Relaxed structures: P4/mmm TiAlN2(110) [rock salt (100)] on Pnma Li3PO4(101)

4 cells of TiAlN2(110) on 1 of Li3PO4(101), with [1-1-1] along [010]; the film is strained by +2.9% and −2.7% in the plane and +0.2% along its normal. The learned potential PET-MAD placed the film on the substrate, for up to three pairs of terminations. DFT then relaxed up to 6 Å on each side of the interface, with the rest of the substrate held and the rest of the film rigid, and the same atoms of each slab alone.

The interface (24 Al, 48 Li, 48 N, 64 O, 16 P and 24 Ti atoms), relaxed in r2SCAN+rVV10:
224
Lattice="6.0636 0 0 0 11.491 0 0 0 43.2" pbc="T T F"
O 3.315 5.076 6.948
O 5.946 5.173 7.051
Li 1.61 4.279 7.195
Li 1.071 6.683 7.182
Li 0.06 11.14 7.416
O 1.445 10.07 7.57
P 4.602 4.741 7.699
Li 4.409 8.627 7.932
O 4.646 3.209 7.982
O 4.496 10.519 7.978
O 2.631 7.898 8.202
O 0.169 7.979 8.295
Li 3.204 2.224 8.525
P 1.45 8.859 8.478
O 1.593 3.154 8.718
Li 5.954 2.367 8.877
O 4.543 5.442 9.103
P 4.518 11.187 9.346
O 5.831 0.564 9.399
Li 3.029 6.473 9.447
O 3.316 0.647 9.541
Li 6.001 6.491 9.551
Li 1.563 11.271 9.834
O 1.504 5.36 9.98
O 1.516 9.347 9.953
P 1.544 3.835 10.11
Li 4.536 4.234 10.537
O 4.544 10.146 10.478
O 0.247 3.313 10.799
O 2.778 3.372 10.912
Li 3.027 9.068 11.012
Li 6.061 9.072 11.004
Li 6.061 1.439 11.281
Li 3.031 1.488 11.285
O 3.294 7.205 11.319
O 5.815 7.209 11.345
Li 1.526 6.456 11.679
O 1.514 0.452 11.796
P 4.548 6.754 12.098
O 4.548 5.224 12.258
O 4.548 1.153 12.374
Li 4.548 10.729 12.353
Li 0.008 4.137 12.709
Li 3.024 4.137 12.709
O 0.257 9.963 12.727
O 2.775 9.963 12.727
P 1.516 10.842 12.875
O 1.516 5.216 13.163
O 4.548 7.421 13.489
P 4.548 1.795 13.777
O 3.288 2.674 13.926
O 5.807 2.674 13.926
Li 3.04 8.501 13.943
Li 6.056 8.501 13.943
Li 1.516 1.908 14.299
O 1.516 11.484 14.278
O 1.516 7.413 14.394
P 1.516 5.884 14.554
O 4.548 0.694 14.851
Li 4.548 6.212 14.974
O 0.257 5.435 15.324
O 2.775 5.435 15.324
Li 0.008 11.142 15.398
Li 3.024 11.142 15.398
Li 3.04 3.564 15.67
Li 6.056 3.564 15.67
O 3.288 9.271 15.743
O 5.807 9.271 15.743
Li 1.516 8.494 16.093
O 1.516 2.521 16.217
P 4.548 8.823 16.514
O 4.548 7.293 16.673
Li 4.548 1.307 16.768
O 4.548 3.222 16.789
O 0.257 0.541 17.142
O 2.775 0.541 17.142
Li 0.008 6.206 17.124
Li 3.024 6.206 17.124
P 1.516 1.42 17.29
O 1.516 7.285 17.578
O 4.548 9.49 17.905
P 4.548 3.864 18.192
O 3.288 4.743 18.341
O 5.807 4.743 18.341
Li 3.04 10.57 18.358
Li 6.056 10.57 18.358
O 1.516 2.062 18.693
Li 1.516 3.977 18.714
O 1.507 9.485 18.792
P 1.493 7.954 18.97
O 4.573 2.765 19.267
Li 4.506 8.276 19.411
Li 3.062 1.77 19.74
O 0.219 7.512 19.723
Li 0.018 1.721 19.825
O 2.742 7.496 19.753
Li 0.011 5.641 20.09
Li 3.042 5.641 20.091
O 5.725 11.302 20.142
O 3.199 11.352 20.211
Li 1.428 10.483 20.497
O 1.543 4.605 20.651
P 4.485 10.869 20.951
Li 4.657 3.504 21.238
O 4.552 5.476 21.183
O 4.451 9.346 21.152
O 0.339 2.619 21.548
O 2.874 2.628 21.529
Li 2.892 8.092 21.61
Li 5.992 8.127 21.576
P 1.594 3.512 21.74
O 1.403 9.197 21.903
Li 2.75 0.861 22.032
O 4.464 0.148 22.298
Li 6.009 1.182 22.64
P 4.545 5.844 22.7
O 1.333 0.027 22.777
O 3.268 6.684 23.011
O 5.729 6.808 23.005
O 1.722 4.059 23.152
P 1.253 10.042 23.182
O 4.714 4.531 23.458
Li 1.319 5.837 23.615
Li 3.447 3.243 23.684
Li 4.436 8.2 23.841
O 5.961 9.707 23.841
Li 4.212 10.788 23.939
O 2.519 9.719 24.045
N 3.983 2.677 25.731
N 1.048 5.541 25.805
N 4.176 8.328 25.848
Ti 5.511 4.105 25.95
Al 2.542 9.806 25.918
N 1.039 11.307 25.915
N 1.003 2.647 26.046
Ti 5.686 9.807 26.03
N 4.107 11.273 25.969
Ti 2.524 1.228 26.068
Al 5.622 1.201 26.086
Al 2.471 4.098 26.082
N 4.06 5.519 26.104
Ti 2.615 6.946 26.089
Al 5.656 6.955 26.095
N 1.092 8.374 26.117
N 2.57 1.204 28.017
Al 1.001 2.657 28.043
Ti 4.056 2.655 28.009
N 5.579 4.084 27.99
Ti 1.041 5.517 28.04
N 2.578 6.951 28.047
Ti 4.101 8.405 28.018
N 2.593 9.838 28.035
N 5.602 9.834 28.032
Al 4.083 11.25 28.006
Ti 1.063 11.251 28.038
N 5.579 1.209 28.055
N 2.532 4.074 28.059
Al 4.088 5.516 28.059
N 5.608 6.955 28.079
Al 1.084 8.398 28.064
Ti 2.563 1.21 30.049
Ti 5.585 4.08 30.049
Al 5.581 1.21 30.098
N 1.036 2.643 30.09
N 4.071 2.65 30.096
Al 2.552 4.077 30.102
N 1.042 5.517 30.11
N 4.075 5.515 30.097
Ti 2.569 6.953 30.066
Al 5.6 6.959 30.104
N 1.06 8.398 30.098
N 4.087 8.392 30.107
Al 2.583 9.832 30.105
Ti 5.601 9.835 30.055
N 1.05 11.266 30.111
N 4.082 11.267 30.097
N 2.563 1.211 32.152
N 5.593 1.21 32.163
Al 1.049 2.646 32.151
Ti 4.08 2.646 32.171
N 2.562 4.083 32.163
N 5.595 4.084 32.152
Ti 1.049 5.519 32.171
Al 4.081 5.519 32.151
N 2.563 6.957 32.152
N 5.593 6.956 32.163
Al 1.049 8.392 32.151
Ti 4.08 8.392 32.171
N 2.562 9.829 32.163
N 5.595 9.83 32.152
Ti 1.049 11.264 32.171
Al 4.081 11.264 32.151
Ti 2.564 1.21 34.196
Al 5.596 1.211 34.209
N 1.045 2.647 34.191
N 4.078 2.648 34.236
Al 2.564 4.083 34.209
Ti 5.596 4.083 34.196
N 1.046 5.52 34.236
N 4.077 5.52 34.191
Ti 2.564 6.955 34.196
Al 5.596 6.956 34.209
N 1.045 8.393 34.191
N 4.078 8.393 34.236
Al 2.564 9.829 34.209
Ti 5.596 9.828 34.196
N 1.046 11.266 34.236
N 4.077 11.265 34.191
N 5.592 1.211 36.216
Al 1.048 2.648 36.199
Ti 4.078 2.648 36.201
N 2.56 4.084 36.216
Ti 1.047 5.521 36.201
Al 4.08 5.521 36.199
N 5.592 6.957 36.216
Al 1.048 8.394 36.199
Ti 4.078 8.393 36.201
N 2.56 9.83 36.216
Ti 1.047 11.266 36.201
Al 4.08 11.267 36.199
N 2.56 1.212 36.41
N 5.592 4.085 36.41
N 2.56 6.958 36.41
N 5.592 9.831 36.41

The strained slab of P4/mmm TiAlN2(110) [rock salt (100)] alone (24 Al, 48 N and 24 Ti atoms), relaxed in r2SCAN+rVV10:
96
Lattice="6.0636 0 0 0 11.491 0 0 0 24" pbc="T T F"
N 4.046 2.657 6.702
N 1.014 5.53 6.702
N 4.046 8.403 6.702
N 1.014 11.275 6.702
Ti 2.53 1.221 6.916
Al 5.562 1.221 6.915
N 1.014 2.657 6.904
Al 2.53 4.093 6.915
Ti 5.561 4.094 6.916
N 4.046 5.53 6.904
Ti 2.53 6.966 6.916
Al 5.562 6.966 6.915
N 1.014 8.403 6.904
Al 2.53 9.839 6.915
Ti 5.561 9.839 6.916
N 4.046 11.275 6.904
N 2.53 1.221 8.883
N 5.562 1.221 8.918
Al 1.014 2.657 8.906
Ti 4.046 2.657 8.895
N 2.53 4.093 8.918
N 5.562 4.093 8.883
Ti 1.014 5.53 8.895
Al 4.046 5.53 8.906
N 2.53 6.966 8.883
N 5.562 6.966 8.918
Al 1.014 8.403 8.906
Ti 4.046 8.402 8.895
N 2.53 9.839 8.918
N 5.562 9.839 8.883
Ti 1.014 11.275 8.895
Al 4.046 11.275 8.906
Ti 2.53 1.221 10.919
Ti 5.562 4.093 10.919
Ti 2.53 6.966 10.919
Ti 5.562 9.839 10.919
Al 5.562 1.221 10.968
N 1.014 2.657 10.957
N 4.046 2.657 10.97
Al 2.53 4.093 10.968
N 1.014 5.53 10.97
N 4.046 5.53 10.957
Al 5.562 6.966 10.968
N 1.014 8.402 10.957
N 4.046 8.402 10.97
Al 2.53 9.839 10.968
N 1.014 11.275 10.97
N 4.046 11.275 10.957
N 2.53 1.222 13.015
N 5.56 1.22 13.026
Al 1.016 2.656 13.015
Ti 4.047 2.656 13.035
N 2.529 4.093 13.026
N 5.562 4.094 13.015
Ti 1.016 5.529 13.035
Al 4.048 5.529 13.015
N 2.53 6.967 13.015
N 5.56 6.966 13.026
Al 1.016 8.402 13.015
Ti 4.047 8.402 13.035
N 2.529 9.839 13.026
N 5.562 9.84 13.015
Ti 1.016 11.275 13.035
Al 4.048 11.275 13.015
Ti 2.531 1.22 15.059
Al 5.563 1.221 15.072
N 1.012 2.657 15.055
N 4.045 2.658 15.1
Al 2.531 4.093 15.072
Ti 5.563 4.093 15.059
N 1.013 5.53 15.1
N 4.043 5.53 15.055
Ti 2.531 6.966 15.059
Al 5.563 6.966 15.072
N 1.012 8.403 15.055
N 4.045 8.403 15.1
Al 2.531 9.839 15.072
Ti 5.563 9.838 15.059
N 1.013 11.276 15.1
N 4.043 11.275 15.055
N 5.559 1.222 17.08
Al 1.015 2.659 17.063
Ti 4.045 2.658 17.064
N 2.527 4.094 17.08
Ti 1.013 5.531 17.064
Al 4.047 5.531 17.063
N 5.559 6.967 17.08
Al 1.015 8.404 17.063
Ti 4.045 8.403 17.064
N 2.527 9.84 17.08
Ti 1.013 11.276 17.064
Al 4.047 11.277 17.063
N 2.527 1.222 17.274
N 5.559 4.095 17.274
N 2.527 6.968 17.274
N 5.559 9.841 17.274
